Relaxed structures: P21/c La2Si2O7(011) on Pna21 MgGeN2(010)

1 cell of La2Si2O7(011) on 3 of MgGeN2(010), with [100] along [100]; the film is strained by +1.2% and −1.9% in the plane and +0.4% along its normal. The learned potential PET-MAD placed the film on the substrate, for up to three pairs of terminations. DFT then relaxed up to 6 Å on each side of the interface, with the rest of the substrate held and the rest of the film rigid, and the same atoms of each slab alone.

The interface (36 Ge, 24 La, 36 Mg, 72 N, 84 O and 24 Si atoms), relaxed in r2SCAN+rVV10:
276
Lattice="0 5.4905 0 -15.4853 0 0 0 0 56" pbc="T T F"
N -12.403 2.248 7.614
N -7.241 2.248 7.614
N -2.08 2.248 7.614
Mg -10.402 2.253 7.773
Mg -5.24 2.253 7.773
Mg -0.079 2.253 7.773
N -14.778 0.36 7.89
N -9.616 0.36 7.89
N -4.454 0.36 7.89
Ge -13.025 0.684 8.05
Ge -7.863 0.684 8.05
Ge -2.702 0.684 8.05
Mg -12.915 3.246 9.342
Mg -7.753 3.246 9.342
Mg -2.591 3.246 9.342
N -12.2 5.142 9.294
N -7.038 5.142 9.294
N -1.877 5.142 9.294
Ge -10.344 5.087 9.399
Ge -5.182 5.087 9.399
Ge -0.021 5.087 9.399
N -15.01 3.3 9.508
N -9.848 3.3 9.508
N -4.686 3.3 9.508
N -14.998 0.559 10.925
N -9.836 0.559 10.925
N -4.675 0.559 10.925
Ge -10.37 2.349 11.037
Ge -5.209 2.349 11.037
Ge -0.047 2.349 11.037
Mg -12.899 0.473 11.095
Mg -7.737 0.473 11.095
Mg -2.575 0.473 11.095
N -12.226 2.425 11.157
N -7.064 2.425 11.157
N -1.902 2.425 11.157
N -14.804 3.075 12.574
N -9.642 3.075 12.574
N -4.48 3.075 12.574
Ge -12.945 3.15 12.697
Ge -7.783 3.15 12.697
Ge -2.621 3.15 12.697
Mg -10.324 5.024 12.679
Mg -5.162 5.024 12.679
Mg 0 5.024 12.679
N -12.416 4.941 12.812
N -7.254 4.941 12.812
N -2.093 4.941 12.812
N -12.416 2.195 14.218
N -7.254 2.195 14.218
N -2.093 2.195 14.218
Ge -12.945 0.405 14.334
Ge -7.783 0.405 14.334
Ge -2.621 0.405 14.334
Mg -10.324 2.278 14.351
Mg -5.162 2.278 14.351
Mg 0 2.278 14.351
N -14.804 0.33 14.457
N -9.642 0.33 14.457
N -4.48 0.33 14.457
N -12.223 5.161 15.871
N -7.061 5.161 15.871
N -1.899 5.161 15.871
Mg -12.905 3.212 15.976
Mg -7.743 3.212 15.976
Mg -2.581 3.212 15.976
Ge -10.364 5.086 15.993
Ge -5.202 5.086 15.993
Ge -0.04 5.086 15.993
N -14.997 3.295 16.109
N -9.835 3.295 16.109
N -4.673 3.295 16.109
N -14.997 0.55 17.515
N -9.835 0.55 17.515
N -4.673 0.55 17.515
Mg -12.905 0.467 17.648
Mg -7.743 0.467 17.648
Mg -2.581 0.467 17.648
Ge -10.364 2.34 17.63
Ge -5.202 2.34 17.63
Ge -0.04 2.34 17.63
N -12.223 2.415 17.753
N -7.061 2.415 17.753
N -1.899 2.415 17.753
N -14.804 3.075 19.167
N -9.642 3.075 19.167
N -4.48 3.075 19.167
Ge -12.945 3.15 19.29
Ge -7.783 3.15 19.29
Ge -2.621 3.15 19.29
Mg -10.324 5.024 19.273
Mg -5.162 5.024 19.273
Mg 0 5.024 19.273
N -12.416 4.941 19.405
N -7.254 4.941 19.405
N -2.093 4.941 19.405
N -12.416 2.195 20.811
N -7.254 2.195 20.811
N -2.093 2.195 20.811
Ge -12.945 0.405 20.927
Ge -7.783 0.405 20.927
Ge -2.621 0.405 20.927
Mg -10.324 2.278 20.944
Mg -5.162 2.278 20.944
Mg 0 2.278 20.944
N -14.8 0.337 21.056
N -9.638 0.327 21.071
N -4.483 0.318 21.067
Mg -7.751 3.209 22.542
N -12.226 5.192 22.474
N -7.064 5.157 22.471
N -1.891 5.185 22.455
Mg -12.901 3.24 22.571
Mg -2.549 3.24 22.56
Ge -5.205 5.041 22.584
Ge -10.374 5.095 22.619
Ge -0.027 5.101 22.607
N -4.667 3.249 22.688
N -14.985 3.312 22.669
N -9.852 3.295 22.719
N -4.686 0.448 24.148
N -15.026 0.564 24.141
N -9.872 0.56 24.15
Mg -7.794 0.506 24.249
Mg -12.95 0.552 24.235
Mg -2.534 0.567 24.2
Ge -5.119 2.25 24.21
Ge -15.471 2.376 24.227
Ge -10.406 2.342 24.253
N -7.004 2.397 24.359
N -12.243 2.473 24.423
N -1.827 2.493 24.359
Ge -7.956 3.37 25.57
N -4.275 2.941 25.673
N -14.803 3.151 25.72
Ge -2.529 3.483 25.728
Mg -5.381 4.651 25.727
N -9.691 3.106 25.758
Ge -13.031 3.432 25.79
N -7.377 4.975 25.972
Mg -0.066 5.038 26.04
N -12.49 5.138 25.958
Mg -10.374 5.082 26.035
N -2.124 5.197 25.964
La -3.58 1.042 27.461
O -2.019 2.864 27.564
O -12.733 3.024 27.704
O -5.069 4.759 27.685
O -5.842 2.153 27.799
O -10.488 0.297 27.913
La -12.754 0.531 28.068
O -14.803 4.638 28.289
La -7.3 0.418 28.384
Si -5.369 3.444 28.643
O -14.743 1.84 28.71
Si -14.044 3.267 28.703
Si -2.399 3.555 29.025
O -2.388 5.162 28.995
O -9.131 2.004 29.309
O -3.924 2.97 29.285
Si -9.947 0.645 29.419
O -6.431 4.01 29.667
O -8.99 4.923 29.803
La -0.559 0.612 30.158
O -13.397 3.526 30.231
O -1.533 2.969 30.255
O -6.839 1.227 30.488
O -11.172 0.684 30.553
La -8.135 3.244 31.157
O -4.651 0.436 31.553
Si -14.082 3.46 31.736
O -15.148 4.679 31.821
Si -6.245 0.68 31.856
O -2.013 0.262 31.97
O -14.893 2.066 31.986
Si -10.679 0.639 32.154
O -9.662 1.869 32.532
Si -3.464 0.457 32.618
O -9.871 4.784 32.603
O -6.854 4.846 32.585
La -1.601 3.334 32.722
O -6.613 1.896 32.89
O -11.92 0.96 33.136
O -13.208 3.78 33.061
O -3.43 1.808 33.486
O -3.56 4.716 33.683
La -14.141 0.537 33.867
La -11.232 3.242 34.04
La -8.322 0.591 34.303
La -5.411 3.302 34.475
O -0.505 4.618 34.66
O -0.634 2.034 34.85
O -7.634 2.888 35.204
O -6.344 0.066 35.28
O -12.943 1.944 35.452
La -2.465 0.511 35.624
O -9.683 4.547 35.742
O -9.912 1.957 35.831
Si -0.585 3.388 35.759
O -12.667 4.537 35.786
Si -8.88 3.191 36.174
O -4.608 1.792 36.28
Si -13.244 3.177 36.47
Si -5.461 0.435 36.571
O -1.948 3.691 36.554
O -4.429 4.677 36.689
O -14.827 3.361 36.792
La -11.344 0.554 37.262
O -8.439 3.195 37.734
O -2.34 1.052 37.84
O -12.458 2.764 37.813
O -6.356 0.615 37.918
La -3.456 3.255 38.388
O -15.459 0.443 38.863
O -10.368 4.625 38.963
O -12.852 0.118 39.091
Si -9.334 3.377 39.081
Si -1.556 0.634 39.183
O -10.186 2.02 39.374
Si -5.918 0.619 39.479
O -4.883 1.852 39.823
Si -14.212 0.424 39.891
O -5.116 4.754 39.914
O -2.136 4.765 39.864
La -12.33 3.305 40.032
O -1.858 1.867 40.201
O -7.164 0.931 40.447
O -8.453 3.751 40.372
O -14.16 1.779 40.797
O -14.289 4.687 40.994
La -9.386 0.508 41.178
La -6.477 3.213 41.351
La -3.566 0.562 41.613
La -0.656 3.273 41.786
O -11.235 4.588 41.97
O -11.364 2.005 42.161
O -2.878 2.858 42.514
O -1.588 0.036 42.59
O -8.187 1.915 42.762
La -13.194 0.482 42.934
O -5.157 1.927 43.141
Si -11.315 3.358 43.069
O -7.912 4.508 43.097
O -4.928 4.518 43.053
Si -4.123 3.162 43.483
O -15.359 1.742 43.643
Si -8.504 3.154 43.766
O -12.718 3.587 43.792
Si -0.73 0.369 43.912
O -15.155 4.627 43.916
O -10.087 3.349 44.096
La -6.486 0.55 44.663
O -3.646 3.108 45.02
O -13.091 0.886 45.247
O -7.803 2.755 45.157
O -1.585 0.42 45.298
La -14.253 3.128 45.579
O -10.64 0.469 46.101
O -5.554 4.508 46.24
O -8.036 0.093 46.435
Si -4.56 3.229 46.369
Si -12.228 0.402 46.509
O -5.589 1.989 46.555
Si -0.98 0.381 46.842
O -12.533 4.343 46.947
O -0.04 1.712 46.953
O -0.275 4.426 47.047
Si -9.411 0.458 47.176
La -7.432 3.382 47.238
O -3.56 3.358 47.621
O -12.435 1.411 47.768
O -9.373 1.917 47.908
O -2.02 0.653 48.046
La -1.614 2.931 48.309
O -9.628 4.734 48.252
La -11.267 3.166 48.437

The strained slab of P21/c La2Si2O7(011) alone (24 La, 84 O and 24 Si atoms), relaxed in r2SCAN+rVV10:
132
Lattice="0 5.4905 0 -15.4853 0 0 0 0 34.56" pbc="T T F"
La -3.584 0.695 6.701
La -13.211 0.881 6.847
O -5.236 4.607 6.816
O -12.817 3.192 7.047
O -5.508 1.943 7.12
O -2.368 2.464 7.28
O -11.236 0.442 7.464
La -7.397 0.463 7.88
Si -5.441 3.386 7.887
O -14.58 4.882 8.064
O -14.781 2.112 8.163
O -2.305 5 8.165
Si -13.849 3.447 8.267
O -9.236 1.833 8.544
Si -2.601 3.436 8.568
Si -10.264 0.592 8.741
O -6.802 3.751 8.653
O -4.197 3.331 8.941
O -9.269 4.81 8.898
La -0.573 0.696 9.556
O -1.759 2.942 9.842
O -13.231 3.42 9.804
O -6.992 1.117 9.944
O -11.185 0.732 10.086
La -8.332 3.28 10.468
O -4.73 0.464 11.017
Si -14.092 3.458 11.19
O -15.162 4.683 11.188
O -2.095 0.241 11.338
Si -6.316 0.678 11.336
O -14.952 2.084 11.45
Si -10.703 0.667 11.629
O -9.662 1.895 11.991
O -6.949 4.815 11.974
Si -3.505 0.47 12.059
O -9.903 4.797 12.058
La -1.633 3.348 12.177
O -6.646 1.91 12.345
O -13.241 3.793 12.516
O -11.952 0.974 12.591
O -3.462 1.822 12.941
O -3.592 4.73 13.139
La -14.173 0.551 13.322
La -11.265 3.256 13.495
La -8.354 0.605 13.758
La -5.444 3.316 13.931
O -0.538 4.631 14.115
O -0.667 2.048 14.305
O -6.376 0.079 14.735
O -7.666 2.901 14.659
O -12.975 1.958 14.907
La -2.497 0.524 15.079
Si -0.618 3.401 15.214
O -12.7 4.551 15.241
O -9.716 4.561 15.197
O -9.945 1.97 15.286
Si -8.912 3.205 15.63
O -4.641 1.806 15.735
Si -13.277 3.191 15.925
Si -5.493 0.448 16.026
O -1.98 3.704 16.009
O -4.462 4.69 16.144
O -14.859 3.374 16.247
La -11.377 0.567 16.718
O -8.472 3.208 17.189
O -2.372 1.065 17.295
O -12.491 2.778 17.269
O -6.388 0.629 17.373
La -3.489 3.269 17.843
O -0.006 0.457 18.318
O -10.4 4.638 18.418
O -12.885 0.132 18.546
Si -9.367 3.391 18.536
Si -1.588 0.648 18.638
O -10.218 2.034 18.829
Si -5.95 0.633 18.934
Si -14.244 0.438 19.346
O -4.915 1.865 19.278
O -2.168 4.779 19.319
O -5.148 4.768 19.369
La -12.363 3.318 19.488
O -1.89 1.881 19.656
O -8.485 3.764 19.827
O -7.196 0.945 19.902
O -14.192 1.793 20.252
O -14.322 4.701 20.449
La -9.418 0.522 20.633
La -6.509 3.227 20.806
La -3.599 0.576 21.069
La -0.688 3.287 21.241
O -11.267 4.602 21.425
O -11.396 2.019 21.616
O -1.62 0.05 22.045
O -2.911 2.872 21.969
O -8.22 1.929 22.218
La -13.227 0.495 22.389
Si -11.347 3.372 22.525
O -4.96 4.531 22.508
O -5.189 1.941 22.596
O -7.944 4.521 22.552
Si -4.155 3.176 22.938
O -15.391 1.756 23.098
Si -8.537 3.168 23.221
O -12.75 3.601 23.247
Si -0.762 0.383 23.367
O -15.187 4.641 23.372
O -10.119 3.362 23.551
La -6.518 0.564 24.118
O -3.679 3.122 24.475
O -7.835 2.768 24.612
O -13.123 0.899 24.702
O -1.617 0.433 24.753
La -14.285 3.142 25.034
O -10.672 0.482 25.556
O -5.586 4.522 25.695
Si -4.592 3.243 25.824
O -8.068 0.107 25.89
Si -12.26 0.416 25.964
O -5.621 2.003 26.011
Si -1.012 0.395 26.297
O -0.073 1.726 26.408
O -12.565 4.357 26.402
O -0.307 4.439 26.502
Si -9.444 0.471 26.631
La -7.464 3.396 26.693
O -3.593 3.372 27.077
O -12.468 1.425 27.223
O -9.405 1.931 27.363
O -2.052 0.666 27.501
O -9.66 4.747 27.707
La -1.646 2.945 27.764
La -11.299 3.18 27.892

The interface (36 Ge, 24 La, 36 Mg, 72 N, 84 O and 24 Si atoms), relaxed in r2SCAN+rVV10:
276
Lattice="0 5.4905 0 -15.4853 0 0 0 0 56" pbc="T T F"
N -14.822 3.072 7.473
N -9.66 3.072 7.473
N -4.499 3.072 7.473
Mg -10.384 4.936 7.623
Mg -5.223 4.936 7.623
Mg -0.061 4.936 7.623
N -12.392 4.948 7.757
N -7.23 4.948 7.757
N -2.068 4.948 7.757
Ge -13.157 3.316 7.89
Ge -7.996 3.316 7.89
Ge -2.834 3.316 7.89
N -12.4 2.194 9.127
N -7.238 2.194 9.127
N -2.076 2.194 9.127
Ge -12.953 0.418 9.242
Ge -7.791 0.418 9.242
Ge -2.629 0.418 9.242
Mg -10.339 2.266 9.222
Mg -5.177 2.266 9.222
Mg -0.015 2.266 9.222
N -14.804 0.328 9.361
N -9.643 0.328 9.361
N -4.481 0.328 9.361
N -12.224 5.176 10.781
N -7.062 5.176 10.781
N -1.9 5.176 10.781
Mg -12.904 3.223 10.922
Mg -7.742 3.223 10.922
Mg -2.58 3.223 10.922
Ge -10.366 5.089 10.907
Ge -5.204 5.089 10.907
Ge -0.042 5.089 10.907
N -15.007 3.295 11.017
N -9.845 3.295 11.017
N -4.683 3.295 11.017
N -14.997 0.55 12.426
N -9.835 0.55 12.426
N -4.673 0.55 12.426
Ge -10.364 2.34 12.542
Ge -5.202 2.34 12.542
Ge -0.04 2.34 12.542
Mg -12.905 0.467 12.559
Mg -7.743 0.467 12.559
Mg -2.581 0.467 12.559
N -12.223 2.415 12.664
N -7.061 2.415 12.664
N -1.899 2.415 12.664
N -14.804 3.075 14.078
N -9.642 3.075 14.078
N -4.48 3.075 14.078
Ge -12.945 3.15 14.201
Ge -7.783 3.15 14.201
Ge -2.621 3.15 14.201
Mg -10.324 5.024 14.184
Mg -5.162 5.024 14.184
Mg 0 5.024 14.184
N -12.416 4.941 14.317
N -7.254 4.941 14.317
N -2.093 4.941 14.317
N -12.416 2.195 15.723
N -7.254 2.195 15.723
N -2.093 2.195 15.723
Ge -12.945 0.405 15.838
Ge -7.783 0.405 15.838
Ge -2.621 0.405 15.838
Mg -10.324 2.278 15.856
Mg -5.162 2.278 15.856
Mg 0 2.278 15.856
N -14.804 0.33 15.961
N -9.642 0.33 15.961
N -4.48 0.33 15.961
N -12.223 5.161 17.375
N -7.061 5.161 17.375
N -1.899 5.161 17.375
Mg -12.905 3.212 17.48
Mg -7.743 3.212 17.48
Mg -2.581 3.212 17.48
Ge -10.364 5.086 17.498
Ge -5.202 5.086 17.498
Ge -0.04 5.086 17.498
N -14.997 3.295 17.613
N -9.835 3.295 17.613
N -4.673 3.295 17.613
N -14.997 0.55 19.019
N -9.835 0.55 19.019
N -4.673 0.55 19.019
Ge -10.364 2.34 19.135
Ge -5.202 2.34 19.135
Ge -0.04 2.34 19.135
Mg -12.905 0.467 19.152
Mg -7.743 0.467 19.152
Mg -2.581 0.467 19.152
N -12.223 2.415 19.258
N -7.061 2.415 19.258
N -1.899 2.415 19.258
N -14.804 3.075 20.672
N -9.642 3.075 20.672
N -4.48 3.075 20.672
Ge -12.945 3.15 20.794
Ge -7.783 3.15 20.794
Ge -2.621 3.15 20.794
Mg -10.324 5.024 20.777
Mg -5.162 5.024 20.777
Mg 0 5.024 20.777
N -12.409 4.934 20.933
N -7.263 4.949 20.937
N -2.098 4.94 20.915
N -12.422 2.188 22.33
N -7.28 2.224 22.339
N -2.086 2.193 22.312
Ge -2.64 0.407 22.435
Mg -15.468 2.208 22.395
Mg -10.325 2.281 22.449
Mg -5.182 2.286 22.394
N -14.797 0.264 22.533
Ge -12.933 0.386 22.473
Ge -7.804 0.424 22.469
N -4.5 0.354 22.518
N -9.662 0.318 22.57
Ge -0.094 4.939 23.995
N -7.077 5.231 24.032
N -1.943 5.165 23.982
Mg -2.568 3.225 24.103
Mg -7.798 3.298 24.104
N -4.623 3.355 24.149
Ge -5.226 5.122 24.059
N -12.239 5.181 24.056
N -14.931 3.17 24.174
Mg -12.856 3.195 24.165
Ge -10.372 5.121 24.156
N -9.851 3.326 24.267
Ge -0.146 2.006 25.425
Ge -5.355 2.234 25.362
N -15.095 0.309 25.507
N -4.664 0.608 25.514
N -9.744 0.587 25.598
Ge -10.503 2.207 25.582
N -7.001 2.592 25.832
Mg -13.06 0.474 25.891
Mg -2.696 0.673 25.911
N -1.785 2.534 25.858
Mg -7.747 0.632 25.973
N -12.206 2.398 25.984
O -14.7 2.183 27.456
La -0.746 3.96 27.603
O -13.768 5.199 27.693
O -2.425 0.106 27.782
O -7.221 0.408 27.878
O -9.285 3.158 28.006
La -7.059 3.353 28.082
La -12.43 3.347 28.429
Si -14.402 0.948 28.537
O -5.195 1.972 28.72
O -5.21 4.706 28.886
Si -6.005 0.599 28.954
O -1.964 2.516 29.004
Si -1.936 0.909 29.121
O -0.332 0.414 29.168
O -10.694 4.849 29.398
Si -9.835 3.5 29.505
O -13.419 1.536 29.616
O -10.844 2.309 29.876
La -3.826 3.476 30.239
O -2.636 0.322 30.44
O -6.669 0.716 30.475
O -13.094 4.182 30.523
O -8.668 3.536 30.678
La -11.719 0.646 31.223
O -15.229 3.323 31.649
O -4.745 2.014 31.847
Si -5.811 0.79 31.862
Si -13.63 3.591 31.913
O -2.374 3.109 32.067
O -4.943 4.916 32.122
Si -9.192 3.508 32.26
O -12.992 2.255 32.596
O -10.222 4.739 32.615
O -10.004 2.162 32.712
Si -0.929 3.325 32.723
La -2.789 0.712 32.83
O -13.261 4.765 32.999
O -6.666 1.158 33.169
O -7.955 3.829 33.245
O -0.959 4.677 33.595
O -0.83 2.094 33.792
La -5.734 3.406 33.976
La -8.642 0.62 34.149
La -11.553 3.46 34.411
La -14.463 0.68 34.584
O -3.884 1.996 34.768
O -3.755 4.903 34.959
O -12.241 0.266 35.312
O -13.531 2.934 35.388
O -6.932 4.813 35.56
La -1.925 3.379 35.732
Si -3.804 0.766 35.867
O -10.191 1.925 35.851
O -7.207 1.915 35.895
O -9.962 4.825 35.939
Si -10.995 0.569 36.283
O -15.267 4.661 36.388
Si -6.631 0.555 36.579
O -2.441 1.069 36.662
Si -14.414 3.303 36.679
O -15.445 2.055 36.798
O -5.048 0.739 36.9
La -8.53 3.422 37.371
O -11.435 0.573 37.843
O -7.416 0.142 37.922
O -2.05 3.921 37.949
O -13.519 3.484 38.027
La -0.933 0.633 38.496
O -4.415 3.312 38.971
O -9.506 2.003 39.072
Si -10.54 0.755 39.189
O -7.022 2.986 39.2
Si -2.833 3.503 39.292
O -9.689 4.889 39.482
Si -13.957 3.488 39.587
O -14.992 4.72 39.931
O -14.759 2.132 40.022
O -2.253 2.143 39.973
Si -5.663 3.292 40
La -7.544 0.683 40.141
O -2.532 4.736 40.309
O -11.422 1.129 40.48
O -12.71 3.8 40.555
O -5.715 4.648 40.905
O -5.585 2.065 41.103
La -10.489 3.377 41.286
La -13.398 0.591 41.459
La -0.823 3.431 41.722
La -3.734 0.651 41.895
O -8.64 1.967 42.079
O -8.511 4.874 42.269
O -1.511 0.236 42.623
O -2.801 2.905 42.699
O -11.687 4.783 42.871
La -6.68 3.35 43.043
Si -8.56 0.737 43.178
O -14.947 1.896 43.161
O -11.963 1.886 43.205
O -14.718 4.796 43.25
Si -0.266 0.54 43.591
O -4.516 4.611 43.751
Si -11.371 0.532 43.875
O -7.157 0.966 43.9
O -4.72 2.005 44.025
Si -3.659 3.238 44.021
O -9.788 0.727 44.204
La -13.389 3.419 44.771
O -0.743 0.486 45.129
O -12.072 0.133 45.265
O -2.805 3.288 45.406
O -6.784 3.754 45.356
La -5.622 0.506 45.688
O -9.235 3.337 46.209
O -14.321 1.886 46.348
Si -15.315 0.607 46.477
O -11.839 2.962 46.544
Si -7.647 3.271 46.618
O -14.286 4.858 46.664
Si -3.409 3.249 46.95
O -7.342 1.721 47.055
O -4.349 4.581 47.062
O -4.115 1.804 47.156
La -12.443 0.76 47.347
Si -10.463 3.326 47.285
O -0.829 0.736 47.73
O -7.439 4.279 47.876
O -10.502 4.786 48.017
O -2.369 3.521 48.155
La -2.776 0.309 48.417
O -10.247 2.112 48.36
La -8.608 0.544 48.545
